Relaxed point defects in CdMg7Cu8P8 (Pm)

Each is one defect in a periodic cell, named by the atoms that it adds and removes. Nearby atoms may have rearranged, and its site needn't be the most stable one. Unless it was free, the lattice is the bulk crystal's, which may come from another functional.

One interstitial Cd atom (Cd5Cu32Mg28P32, charge +2), loosely relaxed in r2SCAN:
97
Lattice="-0.0285 7.694 -7.0894 -0.0285 -7.694 -7.0894 -13.0837 0 -0.0069" pbc="T T T"
Cu -5.796 -0.002 -13.758
Cu -12.389 -0.003 -13.688
P -8.185 -0.008 -13.313
P -1.738 0.009 -13.335
Mg -0.526 1.926 -12.155
Mg -0.317 -1.982 -11.995
Mg -6.779 -1.937 -11.904
Mg -6.812 1.924 -11.916
P -11.407 0.034 -11.453
P -4.984 -0.003 -11.535
Cu -8.903 -0.066 -11.065
Cu -2.644 0.009 -11.1
Cu -10.223 1.917 -10.411
Cu -10.52 -1.959 -10.166
Cu -4.302 -1.906 -10.221
Cu -4.412 1.929 -10.234
P -1.893 -1.948 -9.861
P -1.981 1.936 -9.853
P -8.203 -1.927 -9.741
Cd -12.595 1.924 -9.742
P -8.122 1.923 -9.7
Cd -12.942 -3.912 -9.356
Mg -6.379 -3.849 -9.358
Cd -12.809 -0.737 -9.38
Cd -12.816 4.587 -9.381
Mg -6.366 -0.022 -9.343
Mg -6.365 3.871 -9.34
Mg -3.166 -3.87 -8.411
Mg -3.144 0.007 -8.398
Mg -3.145 3.855 -8.397
Mg -9.608 -3.869 -8.339
Mg -9.599 0.026 -8.289
Mg -9.604 3.82 -8.288
P -5.007 -5.77 -7.97
P -4.992 -1.927 -7.954
P -4.994 5.775 -7.952
P -4.982 1.924 -7.942
P -11.485 -5.778 -7.84
P -11.358 -2.009 -7.744
P -11.362 5.84 -7.732
Cu -0.947 -5.772 -7.638
P -11.375 1.916 -7.604
Cu -7.396 -5.764 -7.523
Cu -1.139 -1.984 -7.522
Cu -7.378 -1.929 -7.507
Cu -7.347 1.919 -7.463
Cu -1.04 1.934 -7.498
Cu -7.379 5.766 -7.504
Cu -1.135 5.842 -7.51
Cu -5.772 -3.848 -6.667
Cu -5.73 -0.006 -6.653
Cu -12.361 -3.855 -6.614
Cu -12.301 -0.045 -6.633
Cu -5.727 3.845 -6.642
Cu -12.308 3.864 -6.628
P -1.708 -3.849 -6.25
P -1.638 -0.002 -6.271
P -1.641 3.856 -6.269
P -8.162 -3.843 -6.221
P -8.125 -0.005 -6.188
P -8.121 3.839 -6.189
Mg -9.94 -5.776 -5.869
Mg -3.598 -5.767 -5.832
Mg -3.553 -1.908 -5.828
Mg -3.503 1.925 -5.838
Mg -3.552 5.761 -5.827
Mg -9.918 -1.884 -5.707
Mg -9.908 5.722 -5.708
Mg -9.876 1.916 -5.632
Mg -0.295 -1.872 -4.907
Mg -0.177 1.915 -4.867
Mg -6.756 -1.913 -4.813
Mg -6.725 1.92 -4.798
P -11.385 -3.886 -4.366
P -4.957 -3.832 -4.445
P -11.393 -0.034 -4.362
P -4.909 0.006 -4.421
P -4.905 3.845 -4.416
P -11.39 3.871 -4.361
Cu -2.527 0.012 -4.063
Cu -2.527 3.84 -4.062
Cu -8.887 -3.787 -3.973
Cu -2.618 -3.843 -4.016
Cu -8.929 0.003 -3.927
Cu -8.922 3.832 -3.936
Cu -10.498 -1.882 -3.062
Cu -4.276 -1.919 -3.131
Cu -10.62 1.927 -3.06
Cu -4.178 1.924 -3.135
P -1.863 -1.881 -2.768
P -1.773 1.928 -2.779
P -8.21 1.921 -2.666
P -8.181 -1.926 -2.647
Mg -6.354 0.003 -2.267
Cd -12.911 0.073 -2.264
Mg -3.136 0.032 -1.318
Mg -9.584 0.02 -1.244

P in place of one Mg atom (Cd4Cu32Mg27P33, charge +1), loosely relaxed in r2SCAN:
96
Lattice="-0.0285 7.694 -7.0894 -0.0285 -7.694 -7.0894 -13.0837 0 -0.0069" pbc="T T T"
Cu -5.81 -0.013 -13.75
Cu -12.337 -0.011 -13.699
P -8.215 -0.038 -13.332
P -1.694 -0.008 -13.303
Mg -6.838 -1.923 -11.929
Mg -0.268 -1.944 -11.922
Mg -0.254 1.916 -11.919
P -11.417 0.002 -11.491
P -5.023 0.078 -11.489
P -6.543 1.933 -11.473
Cu -8.998 0.003 -11.071
Cu -2.62 0.002 -11.1
Cu -10.642 -1.937 -10.183
Cu -4.22 -1.9 -10.187
Cu -10.584 1.924 -10.196
Cu -4.141 1.934 -10.142
P -8.246 -1.934 -9.778
P -1.812 -1.911 -9.822
P -8.141 1.92 -9.813
P -1.762 1.922 -9.816
Cd -12.916 -3.865 -9.37
Cd -12.928 -0.023 -9.384
Cd -12.932 3.867 -9.382
Mg -6.404 -3.862 -9.335
Mg -6.372 -0.083 -9.27
Mg -6.37 3.929 -9.269
Mg -3.121 -3.851 -8.371
Mg -3.1 0.002 -8.361
Mg -3.097 3.848 -8.358
Mg -9.635 -3.852 -8.343
Mg -9.664 -0.066 -8.343
Mg -9.662 3.908 -8.343
P -11.471 -5.783 -7.865
P -4.998 -5.772 -7.934
P -11.49 -1.956 -7.886
P -4.976 -1.929 -7.921
P -11.399 1.918 -7.928
P -4.966 1.922 -7.915
P -11.493 5.772 -7.887
P -4.974 5.774 -7.918
Cu -0.877 -1.925 -7.55
Cu -7.366 1.919 -7.557
Cu -0.826 1.918 -7.57
Cu -0.881 5.779 -7.553
Cu -7.421 -5.77 -7.485
Cu -0.874 -5.774 -7.528
Cu -7.437 -1.935 -7.52
Cu -7.436 5.769 -7.518
Cu -5.785 -3.841 -6.654
Cu -12.28 -0.007 -6.667
Cu -12.289 3.83 -6.653
Cu -12.307 -3.865 -6.615
Cu -5.758 -0.01 -6.625
Cu -5.765 3.847 -6.619
P -8.187 -3.825 -6.234
P -1.669 -3.842 -6.22
P -8.167 0.008 -6.247
P -1.62 0.015 -6.238
P -8.172 3.827 -6.243
P -1.624 3.823 -6.238
Mg -9.942 -5.779 -5.799
Mg -3.496 -5.768 -5.849
Mg -10.013 -1.951 -5.794
Mg -3.463 -1.881 -5.831
Mg -10.009 1.918 -5.795
Mg -3.49 1.923 -5.809
Mg -3.462 5.717 -5.832
Mg -10.016 5.782 -5.796
Mg -6.809 -1.924 -4.838
Mg -0.234 -1.918 -4.833
Mg -6.791 1.918 -4.823
Mg -0.234 1.914 -4.823
P -11.395 -3.865 -4.408
P -4.991 -3.906 -4.402
P -11.405 -0.004 -4.436
P -4.922 -0.027 -4.399
P -11.411 3.843 -4.429
P -4.924 3.875 -4.4
Cu -8.97 -3.855 -3.972
Cu -2.57 -3.856 -4.006
Cu -9.011 0.002 -3.993
Cu -2.525 0.014 -4.016
Cu -9.013 3.839 -3.986
Cu -2.517 3.821 -4.008
Cu -10.62 -1.917 -3.104
Cu -4.185 -1.941 -3.087
Cu -10.62 1.93 -3.083
Cu -4.172 1.925 -3.103
P -8.22 -1.914 -2.69
P -1.778 -1.921 -2.735
P -8.225 1.919 -2.679
P -1.752 1.92 -2.71
Cd -12.873 0.02 -2.282
Mg -6.374 0.011 -2.246
Mg -9.608 -0.004 -1.258
Mg -3.086 0.008 -1.279

P in place of one Cu atom (Cd4Cu31Mg28P33, charge +2), loosely relaxed in r2SCAN:
96
Lattice="-0.0285 7.694 -7.0894 -0.0285 -7.694 -7.0894 -13.0837 0 -0.0069" pbc="T T T"
Cu -12.33 -0.02 -13.748
Cu -5.792 0.007 -13.733
P -8.188 -0.004 -13.305
P -1.663 -0.031 -13.333
Mg -0.202 1.911 -11.954
Mg -6.811 -1.921 -11.905
Mg -0.241 -1.898 -11.904
Mg -6.813 1.92 -11.904
P -11.408 -0.005 -11.53
P -4.957 0.011 -11.489
Cu -9.012 -0.008 -11.054
Cu -2.586 -0.023 -11.141
Cu -10.618 -1.931 -10.166
Cu -4.254 -1.926 -10.189
Cu -10.641 1.928 -10.16
Cu -4.194 1.928 -10.207
P -1.79 1.905 -9.874
P -8.234 -1.931 -9.758
P -1.811 -1.924 -9.819
P -8.257 1.919 -9.748
Cd -12.866 -0.084 -9.424
Cd -12.891 3.937 -9.436
Mg -6.388 -3.854 -9.339
Cd -12.94 -3.834 -9.344
Mg -6.401 -0.004 -9.344
Mg -6.399 3.85 -9.343
Mg -3.128 -3.843 -8.363
Mg -3.19 -0.052 -8.399
Mg -3.183 3.904 -8.397
Mg -9.626 -3.854 -8.335
Mg -9.594 -0.032 -8.341
Mg -9.595 3.873 -8.344
P -11.466 -5.775 -7.875
P -4.979 -5.767 -7.926
P -11.453 -1.925 -7.867
P -4.992 -1.929 -7.923
P -11.457 1.919 -7.881
P -4.97 1.926 -7.945
P -11.455 5.756 -7.878
P -4.992 5.779 -7.929
P -0.936 1.928 -7.564
Cu -7.394 -5.764 -7.517
Cu -0.873 -5.774 -7.544
Cu -7.403 -1.925 -7.512
Cu -0.882 -1.863 -7.526
Cu -7.38 1.928 -7.516
Cu -0.873 5.729 -7.529
Cu -7.397 5.763 -7.513
Cu -5.762 -3.855 -6.633
Cu -12.301 -3.845 -6.648
Cu -12.254 -0.023 -6.61
Cu -5.766 0 -6.65
Cu -5.767 3.845 -6.644
Cu -12.262 3.86 -6.61
P -8.16 -3.851 -6.212
P -1.634 -3.82 -6.24
P -8.166 0.005 -6.209
P -1.634 0.062 -6.235
P -8.169 3.836 -6.21
P -1.636 3.808 -6.218
Mg -9.986 -5.778 -5.79
Mg -3.498 -5.77 -5.815
Mg -3.552 -1.968 -5.796
Mg -9.983 -1.93 -5.771
Mg -10 1.917 -5.754
Mg -3.602 1.932 -5.773
Mg -9.99 5.76 -5.777
Mg -3.553 5.806 -5.8
Mg -0.2 -1.952 -4.819
Mg -6.778 -1.927 -4.815
Mg -6.782 1.921 -4.811
Mg -0.173 1.925 -4.706
P -11.381 -3.86 -4.435
P -4.923 -3.856 -4.396
P -11.398 -0.017 -4.389
P -4.912 0 -4.417
P -11.4 3.85 -4.388
P -4.92 3.855 -4.416
Cu -8.978 -3.853 -3.965
Cu -2.537 -3.838 -4.041
Cu -8.981 -0.005 -3.954
Cu -2.56 -0.007 -4.014
Cu -8.97 3.838 -3.959
Cu -2.559 3.862 -4
Cu -10.585 -1.932 -3.079
Cu -4.21 -1.918 -3.103
Cu -10.597 1.926 -3.069
Cu -4.199 1.935 -3.088
P -8.204 -1.921 -2.667
P -1.775 -1.907 -2.74
P -8.209 1.918 -2.667
P -1.777 1.929 -2.709
Cd -12.903 0.003 -2.262
Mg -6.356 0.008 -2.253
Mg -3.1 0.009 -1.277
Mg -9.6 0.004 -1.246

P in place of one Cd atom (Cd3Cu32Mg28P33, charge +1), loosely relaxed in r2SCAN:
96
Lattice="-0.0285 7.694 -7.0894 -0.0285 -7.694 -7.0894 -13.0837 0 -0.0069" pbc="T T T"
Cu -12.358 0.004 -13.693
Cu -5.807 -0.003 -13.724
P -8.235 -0.003 -13.28
P -1.691 0.001 -13.325
Mg -0.298 -1.974 -11.956
Mg -0.285 1.99 -12.002
Mg -6.796 -1.941 -11.9
Mg -6.799 1.925 -11.9
P -4.967 -0.006 -11.485
P -11.538 -0.007 -11.439
Cu -2.615 -0.007 -11.113
Cu -9.063 -0.006 -11.048
Cu -10.668 -1.9 -10.18
Cu -4.174 -1.928 -10.189
Cu -10.705 1.873 -10.153
Cu -4.169 1.911 -10.199
P -8.255 -1.92 -9.77
P -1.707 -1.831 -9.795
P -1.653 1.775 -9.798
P -8.271 1.908 -9.77
P -12.964 0.11 -9.709
Cd -12.915 -3.802 -9.361
Cd -12.932 3.845 -9.358
Mg -6.388 -3.853 -9.336
Mg -6.392 -0.005 -9.341
Mg -6.391 3.852 -9.335
Mg -3.123 -3.859 -8.366
Mg -3.139 3.882 -8.354
Mg -9.65 -3.817 -8.328
Mg -9.662 -0.01 -8.323
Mg -3.099 -0.021 -8.339
Mg -9.655 3.82 -8.334
P -4.955 1.923 -7.955
P -5 -5.78 -7.926
P -11.477 -1.889 -7.895
P -4.963 -1.931 -7.939
P -11.506 1.888 -7.888
P -4.995 5.784 -7.928
P -11.469 -5.775 -7.846
P -11.46 5.778 -7.845
Cu -0.861 -5.762 -7.577
Cu -0.85 5.783 -7.559
Cu -7.415 -5.759 -7.501
Cu -7.399 -1.915 -7.53
Cu -0.839 -1.906 -7.526
Cu -7.405 1.92 -7.535
Cu -0.865 1.93 -7.5
Cu -7.405 5.767 -7.504
Cu -5.745 0 -6.66
Cu -12.27 -3.825 -6.643
Cu -5.741 -3.849 -6.629
Cu -12.298 -0.003 -6.606
Cu -12.279 3.833 -6.647
Cu -5.74 3.837 -6.639
P -8.149 -3.822 -6.207
P -1.642 -3.844 -6.238
P -8.162 0.002 -6.217
P -1.633 -0.002 -6.219
P -8.151 3.83 -6.219
P -1.648 3.851 -6.236
Mg -3.511 -5.776 -5.827
Mg -9.986 -5.728 -5.772
Mg -10.026 -1.922 -5.781
Mg -3.496 -1.931 -5.803
Mg -10.025 1.907 -5.778
Mg -3.503 1.918 -5.807
Mg -9.975 5.709 -5.78
Mg -3.514 5.769 -5.82
Mg -6.774 -1.911 -4.808
Mg -0.238 -1.919 -4.826
Mg -6.778 1.913 -4.806
Mg -0.239 1.921 -4.817
P -4.892 -3.874 -4.386
P -11.4 -3.838 -4.401
P -11.392 -0.004 -4.394
P -4.928 -0.002 -4.406
P -11.404 3.824 -4.416
P -4.906 3.847 -4.392
Cu -2.485 -3.913 -4
Cu -8.998 -3.846 -3.958
Cu -8.983 -0.009 -3.954
Cu -2.544 -0.004 -4.01
Cu -8.995 3.835 -3.961
Cu -2.509 3.884 -4.006
Cu -10.59 -1.925 -3.056
Cu -4.186 -1.917 -3.105
Cu -10.599 1.929 -3.059
Cu -4.177 1.919 -3.096
P -8.206 -1.931 -2.66
P -1.761 -1.949 -2.717
P -8.216 1.924 -2.657
P -1.76 1.946 -2.718
Cd -12.897 0.007 -2.278
Mg -6.365 0.004 -2.256
Mg -3.097 0 -1.282
Mg -9.61 0.004 -1.238

Mg in place of one P atom (Cd4Cu32Mg29P31, charge +1), loosely relaxed in r2SCAN:
96
Lattice="-0.0285 7.694 -7.0894 -0.0285 -7.694 -7.0894 -13.0837 0 -0.0069" pbc="T T T"
Cu -5.757 -0.004 -13.742
Cu -12.349 0.063 -13.655
P -8.166 0.016 -13.323
P -1.675 0.009 -13.28
Mg -6.771 -1.923 -11.923
Mg -0.27 -1.875 -11.887
Mg -6.804 1.922 -11.904
Mg -0.274 1.94 -11.848
P -4.95 -0.009 -11.491
P -11.416 0.052 -11.428
Cu -8.961 0.008 -11.085
Cu -2.566 0.022 -11.051
Cu -10.543 1.977 -10.285
Cu -10.664 -1.932 -10.214
Cu -4.187 -1.934 -10.192
Cu -4.273 1.929 -10.197
P -8.24 -1.936 -9.79
P -1.786 -1.948 -9.8
P -1.815 1.935 -9.764
P -8.275 1.925 -9.726
Cd -12.923 -3.878 -9.38
Mg -6.364 -3.855 -9.357
Mg -6.399 -0.009 -9.351
Cd -12.888 3.95 -9.361
Cd -12.961 -0.056 -9.295
Mg -6.399 3.86 -9.342
Mg -9.624 -3.873 -8.353
Mg -3.096 -3.879 -8.373
Mg -9.638 -0.12 -8.39
Mg -3.169 -0.045 -8.362
Mg -3.126 3.846 -8.361
Mg -9.669 3.955 -8.355
P -11.454 -5.775 -7.889
P -4.971 -5.779 -7.95
P -11.449 -2.04 -7.869
P -5 -1.944 -7.947
Mg -11.783 1.93 -7.923
P -5.001 1.918 -7.94
P -4.973 5.766 -7.933
P -11.454 5.931 -7.85
Cu -7.375 -5.768 -7.544
Cu -0.866 -5.785 -7.539
Cu -0.923 -2.03 -7.525
Cu -7.399 -1.93 -7.539
Cu -1.262 1.786 -7.481
Cu -7.375 1.935 -7.515
Cu -7.391 5.782 -7.534
Cu -0.905 5.827 -7.515
Cu -12.375 -0.153 -6.656
Cu -5.757 -0.009 -6.656
Cu -12.312 -3.895 -6.604
Cu -5.745 -3.866 -6.649
Cu -5.736 3.846 -6.646
Cu -12.254 4.055 -6.626
P -8.186 0.008 -6.26
P -1.584 3.824 -6.251
P -8.141 -3.852 -6.234
P -1.658 -3.896 -6.198
P -1.705 -0.123 -6.189
P -8.158 3.863 -6.241
Mg -9.977 -5.761 -5.829
Mg -3.518 -5.783 -5.803
Mg -3.542 -1.977 -5.81
Mg -9.985 -1.948 -5.802
Mg -3.535 1.895 -5.802
Mg -9.973 5.821 -5.781
Mg -3.49 5.777 -5.806
Mg -9.924 1.954 -5.726
Mg -0.222 1.894 -4.906
Mg -0.263 -1.967 -4.817
Mg -6.771 -1.927 -4.828
Mg -6.746 1.928 -4.828
P -11.402 0.013 -4.474
P -11.397 3.858 -4.452
P -11.372 -3.83 -4.412
P -4.935 -3.846 -4.403
P -4.947 -0.006 -4.405
P -4.896 3.845 -4.418
Cu -2.551 -3.864 -3.971
Cu -8.922 -3.836 -3.985
Cu -8.992 -0.004 -4.008
Cu -2.57 -0.04 -4.002
Cu -2.499 3.836 -4.049
Cu -8.993 3.87 -3.991
Cu -10.632 -1.878 -3.131
Cu -4.184 -1.93 -3.096
Cu -10.643 1.924 -3.116
Cu -4.148 1.919 -3.114
P -8.226 -1.898 -2.69
P -1.757 -1.924 -2.693
P -8.217 1.931 -2.709
P -1.739 1.905 -2.742
Cd -12.882 0.016 -2.303
Mg -6.351 0.004 -2.261
Mg -9.585 0.045 -1.269
Mg -3.067 0.006 -1.267

Mg in place of one P atom (Cd4Cu32Mg29P31, charge +3), loosely relaxed in r2SCAN:
96
Lattice="-0.0285 7.694 -7.0894 -0.0285 -7.694 -7.0894 -13.0837 0 -0.0069" pbc="T T T"
Cu -12.311 0.022 -13.687
Cu -5.769 0.003 -13.739
P -8.182 -0.006 -13.328
P -1.668 0.018 -13.293
Mg -6.777 -1.924 -11.92
Mg -0.299 -1.879 -11.897
Mg -6.8 1.92 -11.915
Mg -0.281 1.926 -11.895
P -4.953 -0.003 -11.495
P -11.404 0.018 -11.437
Cu -8.953 -0.013 -11.087
Cu -2.575 -0.004 -11.079
Cu -10.556 1.922 -10.292
Cu -10.649 -1.952 -10.203
Cu -4.219 -1.927 -10.191
Cu -4.259 1.914 -10.203
P -8.233 -1.951 -9.783
P -1.811 -1.961 -9.806
P -1.809 1.919 -9.789
P -8.286 1.917 -9.721
Cd -12.943 -3.868 -9.382
Cd -13.028 -0.089 -9.387
Cd -13.033 3.927 -9.388
Mg -6.366 -3.863 -9.349
Mg -6.378 -0.019 -9.344
Mg -6.375 3.856 -9.345
Mg -9.608 -3.866 -8.355
Mg -3.123 -3.872 -8.361
Mg -9.536 -0.128 -8.388
Mg -3.171 -0.024 -8.368
Mg -3.176 3.871 -8.367
Mg -9.534 3.98 -8.398
Mg -11.728 1.918 -7.95
P -11.454 -5.772 -7.874
P -4.987 -5.775 -7.943
P -11.462 -1.93 -7.86
P -4.989 -1.936 -7.936
P -4.996 1.92 -7.943
P -11.478 5.761 -7.864
P -4.994 5.776 -7.938
Cu -7.393 -5.773 -7.537
Cu -0.867 -5.769 -7.539
Cu -0.919 -1.991 -7.541
Cu -7.384 -1.935 -7.526
Cu -7.366 1.926 -7.513
Cu -1.189 1.94 -7.518
Cu -7.388 5.769 -7.526
Cu -0.903 5.85 -7.518
Cu -5.737 -0.006 -6.652
Cu -12.299 -3.868 -6.614
Cu -5.739 -3.86 -6.641
Cu -12.345 -0.163 -6.588
Cu -5.743 3.844 -6.64
Cu -12.372 3.987 -6.59
P -8.148 -3.852 -6.234
P -1.647 -3.855 -6.204
P -8.162 0.005 -6.237
P -1.627 -0.008 -6.238
P -8.172 3.836 -6.237
P -1.645 3.863 -6.239
Mg -9.951 -5.774 -5.831
Mg -3.52 -5.776 -5.812
Mg -3.523 -1.952 -5.813
Mg -9.959 -1.939 -5.783
Mg -3.549 1.923 -5.804
Mg -9.971 5.776 -5.785
Mg -3.531 5.798 -5.81
Mg -9.904 1.913 -5.671
Mg -0.235 1.924 -4.86
Mg -0.276 -1.97 -4.802
Mg -6.741 -1.929 -4.83
Mg -6.739 1.921 -4.819
P -11.389 -3.869 -4.352
P -4.915 -3.852 -4.402
P -11.395 0.006 -4.434
P -4.901 -0.003 -4.418
P -11.409 3.844 -4.441
P -4.912 3.849 -4.415
Cu -2.536 -3.851 -3.984
Cu -8.922 -3.843 -3.996
Cu -8.981 -0.023 -3.981
Cu -2.523 0.003 -4.033
Cu -2.532 3.831 -4.042
Cu -8.987 3.855 -3.979
Cu -10.634 -1.897 -3.129
Cu -4.185 -1.919 -3.106
Cu -10.642 1.936 -3.079
Cu -4.178 1.92 -3.11
P -8.208 -1.904 -2.697
P -1.782 -1.89 -2.702
P -8.221 1.918 -2.704
P -1.761 1.923 -2.726
Cd -12.915 0.028 -2.286
Mg -6.338 0.005 -2.264
Mg -9.588 0.012 -1.271
Mg -3.092 0.023 -1.267

Mg in place of one P atom (Cd4Cu32Mg29P31, charge -1), loosely relaxed in r2SCAN:
96
Lattice="-0.0285 7.694 -7.0894 -0.0285 -7.694 -7.0894 -13.0837 0 -0.0069" pbc="T T T"
Cu -5.779 -0.007 -13.752
Cu -12.333 0.025 -13.683
P -8.188 0.004 -13.333
P -1.678 0.032 -13.284
Mg -6.793 -1.928 -11.913
Mg -0.289 -1.876 -11.888
Mg -6.76 1.914 -11.921
Mg -0.266 1.908 -11.831
P -11.42 0.015 -11.455
P -4.956 -0.026 -11.508
Cu -8.975 -0.013 -11.091
Cu -2.587 -0.006 -11.066
Cu -10.657 -1.947 -10.194
Cu -4.182 -1.935 -10.173
Cu -10.458 1.924 -10.234
Cu -4.226 1.927 -10.199
P -8.247 -1.93 -9.774
P -1.762 -1.925 -9.776
P -8.147 1.911 -9.788
P -1.855 1.908 -9.793
Cd -12.875 -3.853 -9.386
Mg -6.38 -3.853 -9.35
Mg -6.372 -0.013 -9.357
Mg -6.373 3.847 -9.36
Cd -12.908 0.001 -9.266
Cd -12.977 3.86 -9.273
Mg -3.069 -3.863 -8.36
Mg -9.645 -0.031 -8.364
Mg -9.612 3.87 -8.373
Mg -9.624 -3.883 -8.346
Mg -3.114 -0.008 -8.347
Mg -3.129 3.849 -8.348
P -4.99 5.775 -7.951
P -11.442 -5.773 -7.886
P -4.959 -5.775 -7.938
P -4.976 -1.942 -7.942
Mg -11.68 1.941 -7.873
P -4.983 1.916 -7.938
P -11.457 5.86 -7.872
P -11.425 -2.054 -7.847
Cu -7.376 -5.778 -7.543
Cu -0.831 -5.76 -7.523
Cu -0.888 -2.025 -7.516
Cu -7.384 -1.946 -7.531
Cu -7.347 1.921 -7.529
Cu -1.09 1.935 -7.507
Cu -7.398 5.782 -7.544
Cu -0.928 5.868 -7.521
Cu -5.741 -3.863 -6.655
Cu -5.746 -0.016 -6.652
Cu -12.294 -3.899 -6.564
Cu -12.435 -0.142 -6.631
Cu -5.736 3.852 -6.647
Cu -12.457 4.005 -6.622
P -8.144 -3.864 -6.231
P -1.64 -3.879 -6.187
P -1.718 -0.079 -6.182
P -8.147 -0.024 -6.246
P -8.132 3.861 -6.236
P -1.736 3.934 -6.179
Mg -9.993 -5.774 -5.8
Mg -3.498 -5.772 -5.792
Mg -9.995 -1.96 -5.782
Mg -3.52 -1.945 -5.803
Mg -9.865 1.931 -5.754
Mg -3.501 1.923 -5.809
Mg -10.018 5.79 -5.792
Mg -3.535 5.788 -5.804
Mg -0.237 1.926 -4.943
Mg -0.253 -1.962 -4.797
Mg -6.757 -1.929 -4.826
Mg -6.741 1.923 -4.823
P -11.406 0.022 -4.499
P -11.403 3.83 -4.493
P -4.922 -3.834 -4.418
P -4.944 0.015 -4.396
P -4.94 3.842 -4.395
P -11.393 -3.882 -4.328
Cu -2.542 -3.858 -3.963
Cu -8.928 -3.845 -3.996
Cu -9.01 -0.024 -3.999
Cu -2.566 -0.016 -3.994
Cu -8.997 3.87 -3.99
Cu -2.568 3.877 -3.984
Cu -10.645 -1.907 -3.122
Cu -4.178 -1.917 -3.101
Cu -10.63 1.922 -3.132
Cu -4.123 1.928 -3.095
P -8.225 -1.913 -2.698
P -1.759 -1.905 -2.696
P -8.214 1.915 -2.702
P -1.708 1.924 -2.731
Cd -12.854 0.012 -2.298
Mg -6.358 0 -2.265
Mg -9.621 0.018 -1.263
Mg -3.055 0.016 -1.271

Mg in place of one P atom (Cd4Cu32Mg29P31, charge +2, atomic moments summing to 0.5 μB), relaxed in r2SCAN:
96
Lattice="-0.0285 7.694 -7.0894 -0.0285 -7.694 -7.0894 -13.0837 0 -0.0069" pbc="T T T"
Cu -12.326 0.029 -13.68
Cu -5.765 0 -13.742
P -8.176 0 -13.329
P -1.673 0.016 -13.288
Mg -6.774 -1.924 -11.92
Mg -0.287 -1.873 -11.891
Mg -6.799 1.92 -11.911
Mg -0.28 1.926 -11.876
P -4.952 -0.005 -11.494
P -11.41 0.031 -11.434
Cu -8.956 -0.01 -11.09
Cu -2.569 0.007 -11.069
Cu -10.538 1.939 -10.291
Cu -10.655 -1.946 -10.204
Cu -4.204 -1.929 -10.19
Cu -4.267 1.924 -10.2
P -8.236 -1.946 -9.784
P -1.798 -1.949 -9.804
P -1.822 1.932 -9.786
P -8.27 1.915 -9.727
Cd -12.934 -3.87 -9.377
Mg -6.365 -3.86 -9.352
Cd -12.983 3.929 -9.376
Cd -12.988 -0.064 -9.335
Mg -6.385 -0.015 -9.347
Mg -6.386 3.857 -9.344
Mg -9.618 -3.871 -8.351
Mg -3.111 -3.871 -8.366
Mg -9.578 -0.128 -8.39
Mg -3.166 -0.028 -8.366
Mg -3.156 3.862 -8.366
Mg -9.591 3.959 -8.376
P -11.454 -5.779 -7.879
P -4.98 -5.774 -7.946
P -11.457 -1.989 -7.856
P -4.994 -1.938 -7.941
Mg -11.725 1.929 -7.939
P -4.998 1.92 -7.941
P -11.475 5.825 -7.859
P -4.984 5.773 -7.937
Cu -7.386 -5.772 -7.54
Cu -0.866 -5.775 -7.537
Cu -0.922 -2.003 -7.536
Cu -7.391 -1.934 -7.53
Cu -7.37 1.931 -7.513
Cu -1.203 1.884 -7.514
Cu -7.39 5.773 -7.53
Cu -0.909 5.84 -7.517
Cu -5.746 -0.007 -6.653
Cu -12.303 -3.888 -6.603
Cu -5.742 -3.86 -6.645
Cu -12.358 -0.151 -6.63
Cu -5.74 3.846 -6.642
Cu -12.331 4.009 -6.598
P -8.145 -3.853 -6.233
P -1.652 -3.869 -6.202
P -1.667 -0.056 -6.218
P -8.173 0.005 -6.247
P -1.624 3.848 -6.245
P -8.16 3.851 -6.232
Mg -9.962 -5.772 -5.831
Mg -3.519 -5.774 -5.807
Mg -3.529 -1.954 -5.812
Mg -9.971 -1.947 -5.787
Mg -3.54 1.913 -5.804
Mg -9.976 5.791 -5.784
Mg -3.515 5.791 -5.809
Mg -9.911 1.934 -5.697
Mg -0.231 1.908 -4.884
Mg -0.27 -1.963 -4.813
Mg -6.755 -1.927 -4.828
Mg -6.743 1.925 -4.821
P -11.398 0.012 -4.456
P -11.385 -3.86 -4.371
P -4.928 -3.846 -4.405
P -4.925 -0.001 -4.41
P -11.405 3.847 -4.444
P -4.903 3.849 -4.416
Cu -2.545 -3.853 -3.98
Cu -8.923 -3.843 -3.99
Cu -8.988 -0.015 -3.993
Cu -2.544 -0.01 -4.02
Cu -2.517 3.836 -4.043
Cu -8.99 3.859 -3.98
Cu -10.636 -1.892 -3.13
Cu -4.184 -1.92 -3.104
Cu -10.643 1.93 -3.092
Cu -4.164 1.922 -3.111
P -8.219 -1.904 -2.693
P -1.773 -1.9 -2.701
P -8.22 1.922 -2.705
P -1.749 1.918 -2.732
Cd -12.899 0.021 -2.296
Mg -6.346 0.004 -2.263
Mg -9.593 0.019 -1.27
Mg -3.082 0.019 -1.268
